Relaxed surfaces of Ni8Zn3GeSi12 (Imm2)

Miller indices refer to the conventional cell with roughly a = 7.7 Å, b = 7.7 Å, c = 10.8 Å. A slab's termination, or an adsorbate's site, needn't be the most stable one. Unless it was free, the lattice is the bulk crystal's, which may come from another functional.

A (213) slab (5 Ge, 40 Ni, 60 Si and 15 Zn atoms), relaxed in r2SCAN with the first 48 atoms held:
120
Lattice="7.6605 0 0 3.8197 16.7056 0 0 0 25.8055" pbc="T T F"
Si 1.917 2.23 10.716
Si 5.733 2.203 10.713
Si 3.837 10.571 10.703
Zn 7.652 10.554 10.722
Ni 3.83 3.522 11.044
Ni 5.746 11.868 11.036
Ni 9.565 11.903 11.006
Ni 7.649 3.474 11.068
Si 1.904 4.84 11.339
Si 5.742 4.846 11.336
Si 7.649 13.203 11.339
Zn 3.832 13.189 11.357
Si 1.893 7.45 11.964
Si 5.739 7.477 11.968
Si 3.793 15.815 11.977
Zn 7.643 15.831 11.962
Ni 3.838 8.753 12.195
Ni 1.841 0.5 12.308
Ni 5.785 0.481 12.278
Ni 7.616 8.775 12.27
Si 3.817 1.755 12.585
Si 7.641 1.767 12.574
Si 5.724 10.111 12.589
Ge 9.565 10.116 12.589
Zn 3.821 4.402 13.208
Si 7.666 4.42 13.189
Si 5.721 12.757 13.2
Si 9.566 12.784 13.202
Ni 1.914 5.716 13.522
Ni 5.734 5.752 13.492
Ni 3.818 14.076 13.53
Ni 7.638 14.029 13.554
Zn 7.662 7.038 13.843
Si 3.818 7.051 13.826
Si 5.731 15.401 13.822
Si 9.553 15.395 13.825
Si 5.723 1.299 14.45
Zn 3.812 9.68 14.448
Si 1.907 1.326 14.454
Si 7.622 9.664 14.463
Ni 7.667 2.602 14.681
Ni 3.785 2.623 14.756
Ni 5.773 11.035 14.764
Ni 9.49 11.054 14.794
Si 1.893 3.96 15.075
Ge 5.734 3.965 15.075
Si 3.805 12.309 15.071
Si 7.629 12.321 15.061
Si 1.916 3.245 7.184
Si 5.769 3.221 7.188
Si 7.656 11.453 7.179
Ni 7.687 4.472 7.295
Ni 3.813 4.578 7.329
Zn 3.826 11.559 7.25
Ni 9.471 12.853 7.439
Ge 5.771 5.943 7.468
Ni 5.842 12.85 7.454
Si 3.828 14.093 7.628
Si 1.903 5.847 7.652
Si 7.657 14.223 7.653
Zn 3.811 16.617 7.941
Si 1.92 8.273 8.202
Si 7.688 16.7 8.209
Si 5.725 8.326 8.251
Ni 1.883 1.368 8.537
Ni 7.663 9.561 8.474
Ni 5.798 1.327 8.577
Ni 3.815 9.596 8.618
Zn 3.849 2.675 8.778
Si 7.665 2.671 8.782
Si 5.766 10.932 8.8
Si 9.544 10.938 8.796
Si 3.826 5.3 9.468
Zn 7.636 5.317 9.493
Si 5.726 13.665 9.514
Si 9.578 13.684 9.5
Ni 7.676 14.915 9.818
Ni 3.788 15.01 9.799
Ni 1.963 6.616 9.883
Ni 5.667 6.638 9.887
Si 3.811 7.905 10.087
Si 7.651 7.894 10.071
Ge 5.765 16.3 10.072
Si 9.527 16.292 10.089
Si 1.891 6.566 15.727
Si 5.727 6.592 15.738
Zn 3.825 14.921 15.744
Si 7.631 14.959 15.728
Ni 3.803 7.85 15.94
Ni 5.724 16.286 15.902
Ni 9.562 16.256 15.902
Ni 7.642 7.928 16.033
Si 5.68 9.188 16.242
Si 9.594 9.188 16.237
Si 7.644 0.839 16.305
Zn 3.835 0.856 16.354
Si 3.791 3.446 17.016
Zn 7.641 3.512 16.98
Si 5.73 11.876 16.972
Si 9.52 11.886 16.996
Ni 7.641 13.206 17.224
Ni 1.975 4.849 17.254
Ni 5.625 4.871 17.304
Ni 3.771 13.146 17.253
Si 7.637 6.084 17.51
Si 9.544 14.557 17.547
Si 3.798 6.228 17.603
Ge 5.698 14.565 17.747
Si 5.722 0.295 18.14
Si 1.901 0.377 18.113
Si 3.797 8.67 18.168
Ni 5.762 9.99 18.303
Ni 9.49 9.985 18.303
Ni 7.628 1.581 18.435
Zn 7.624 8.461 18.385
Ni 3.812 1.695 18.529
Si 1.878 2.93 18.627
Si 5.729 2.924 18.603
Si 7.622 11.269 18.556
Zn 3.798 11.265 18.674

A (010) slab (3 Ge, 24 Ni, 36 Si and 9 Zn atoms), relaxed in r2SCAN with the first 24 atoms held:
72
Lattice="7.673 0 0 0 10.8241 0 0 0 23.6082" pbc="T T F"
Si 1.908 2.708 10.844
Si 5.765 2.708 10.844
Ni 3.837 4.079 10.839
Ni 3.837 9.44 10.821
Si 1.921 0 10.882
Si 5.752 0 10.882
Ni 0 4.028 10.923
Si 1.915 5.412 10.862
Si 5.758 5.412 10.862
Si 1.929 8.12 10.9
Si 5.744 8.12 10.9
Ni 0 9.491 10.905
Zn 3.837 0.001 12.787
Ni 1.831 1.385 12.787
Ni 5.842 1.385 12.787
Si 0 2.72 12.787
Ge 3.837 2.7 12.787
Si 0 5.421 12.787
Zn 3.837 5.408 12.787
Ni 1.925 6.751 12.787
Ni 5.748 6.751 12.787
Zn 0 8.095 12.787
Si 3.837 8.121 12.787
Si 0 10.817 12.787
Ni 0 9.4 6.915
Si 1.918 0.085 7.046
Si 5.755 0.085 7.046
Si 1.914 2.597 7.035
Si 5.759 2.597 7.035
Ni 0 3.981 6.992
Ni 3.837 4.144 6.954
Si 1.919 5.499 7.045
Si 5.754 5.499 7.045
Si 1.958 8.009 6.974
Si 5.715 8.009 6.974
Ni 3.837 9.478 7.057
Zn 3.837 2.726 8.836
Si 3.837 0.019 8.897
Si 0 2.699 8.888
Zn 0 5.4 8.909
Si 3.837 5.385 8.88
Ge 0 8.109 8.875
Si 3.837 8.156 8.892
Zn 0 10.788 8.853
Ni 1.916 1.343 9.041
Ni 5.757 1.343 9.041
Ni 2.017 6.799 9.025
Ni 5.656 6.799 9.025
Ni 0 4.066 14.635
Si 1.866 2.719 14.738
Si 5.807 2.719 14.738
Si 1.952 5.407 14.746
Si 5.721 5.407 14.746
Si 1.899 8.137 14.715
Si 5.774 8.137 14.715
Ni 3.837 9.41 14.654
Ni 0 9.514 14.699
Si 1.967 10.789 14.676
Si 5.706 10.789 14.676
Ni 3.837 4.005 14.751
Ni 1.918 1.301 16.48
Ni 5.755 1.301 16.48
Ni 2.028 6.835 16.544
Ni 5.645 6.835 16.544
Si 0 2.633 16.58
Zn 0 5.376 16.648
Si 3.837 5.42 16.57
Si 3.837 8.264 16.623
Si 3.837 10.793 16.605
Zn 3.837 2.76 16.782
Ge 0 8.112 16.794
Zn 0 10.697 16.798

A (130) slab (5 Ge, 40 Ni, 60 Si and 15 Zn atoms), relaxed in r2SCAN with the first 44 atoms held:
120
Lattice="10.8241 0 0 5.4121 12.1303 0 0 0 26.0662" pbc="T T F"
Si 2.704 2.444 11.176
Si 5.412 2.419 11.208
Si 8.116 2.406 11.222
Si 10.824 2.431 11.191
Si 5.403 8.49 11.199
Si 8.104 8.49 11.199
Si 10.831 8.49 11.199
Zn 13.554 8.49 11.199
Ni 6.745 4.235 11.836
Ni 9.439 10.228 11.777
Ni 14.897 10.316 11.807
Ni 12.208 4.229 11.854
Zn 0.004 0 12.411
Ge 2.712 0 12.411
Zn 5.412 0 12.411
Si 8.115 0 12.411
Si 5.412 6.065 12.421
Si 8.116 6.066 12.441
Si 10.824 6.065 12.4
Si 13.529 6.064 12.381
Ni 9.485 1.814 13.014
Ni 4.027 1.902 13.044
Ni 6.796 7.901 12.968
Ni 12.157 7.896 12.985
Si 2.692 3.64 13.622
Si 5.419 3.64 13.622
Zn 8.141 3.64 13.622
Si 10.815 3.64 13.622
Si 5.412 9.699 13.631
Si 8.116 9.687 13.645
Si 10.824 9.711 13.614
Si 13.529 9.724 13.599
Ni 4.027 5.378 14.201
Ni 9.485 5.466 14.23
Ni 6.745 11.515 14.259
Ni 12.208 11.509 14.277
Si 5.412 1.216 14.823
Si 8.116 1.214 14.804
Si 10.824 1.215 14.844
Zn 5.412 7.28 14.834
Si 8.115 7.28 14.834
Zn 10.828 7.28 14.834
Ge 13.537 7.28 14.834
Si 2.704 1.216 14.864
Ni 6.787 2.021 7.166
Si 8.169 3.738 7.543
Si 3.038 3.944 7.543
Si 10.482 4.188 7.465
Si 5.395 3.707 7.615
Zn 5.392 9.656 7.621
Ge 13.623 9.659 7.559
Si 7.929 9.937 7.61
Zn 10.242 9.197 7.757
Ni 12.301 5.475 8.143
Ni 6.82 5.56 8.104
Ni 9.522 11.409 8.293
Ni 14.828 11.525 8.305
Zn 2.668 1.118 8.392
Ni 12.021 2.98 8.459
Si 8.213 7.367 8.64
Si 10.78 1.122 8.719
Si 5.37 1.176 8.705
Si 8.139 1.222 8.729
Si 13.625 7.259 8.739
Si 10.844 7.131 8.804
Si 5.373 7.264 8.758
Ni 12.115 9.054 9.319
Ni 3.999 2.958 9.439
Ni 9.505 2.982 9.397
Ni 6.778 9.07 9.481
Zn 5.421 4.832 9.916
Ge 8.126 4.871 9.95
Si 2.716 4.828 10
Zn 10.854 4.871 10.016
Si 8.082 10.928 9.961
Si 10.887 10.917 10.006
Si 13.469 10.869 9.991
Si 5.428 10.956 10.004
Ni 1.377 0.666 10.531
Ni 6.815 0.639 10.561
Ni 4.07 6.642 10.633
Ni 9.434 6.751 10.638
Ni 1.347 3.018 15.41
Ni 9.47 9.092 15.44
Ni 6.732 3.018 15.49
Ni 14.84 9.193 15.464
Si 2.685 4.788 16.032
Si 5.44 4.861 16.027
Si 8.083 4.878 16.021
Si 10.826 4.812 16.081
Si 5.425 10.907 16.075
Zn 8.09 10.893 16.14
Si 10.791 10.906 16.052
Si 13.481 10.897 16.098
Ni 9.437 0.522 16.496
Ni 4.083 0.63 16.538
Ni 12.219 6.632 16.649
Ni 6.78 6.692 16.583
Si 5.443 8.512 17.246
Si 2.694 2.364 17.339
Si 8.06 8.531 17.338
Si 10.835 8.473 17.312
Si 13.496 8.551 17.35
Zn 10.903 2.338 17.449
Zn 5.563 2.251 17.528
Ge 8.112 2.341 17.549
Ni 4.095 4.186 17.691
Ni 9.387 4.331 17.801
Ni 12.121 10.355 17.853
Ni 6.653 10.35 17.95
Si 10.829 6.02 18.34
Si 2.699 0.061 18.412
Si 5.401 5.982 18.379
Si 7.951 6.031 18.418
Si 10.603 11.977 18.403
Si 13.593 12.063 18.427
Si 16.06 12.061 18.385
Zn 2.672 5.931 18.524
Ni 9.418 7.651 18.879
Ni 4.151 7.794 18.863
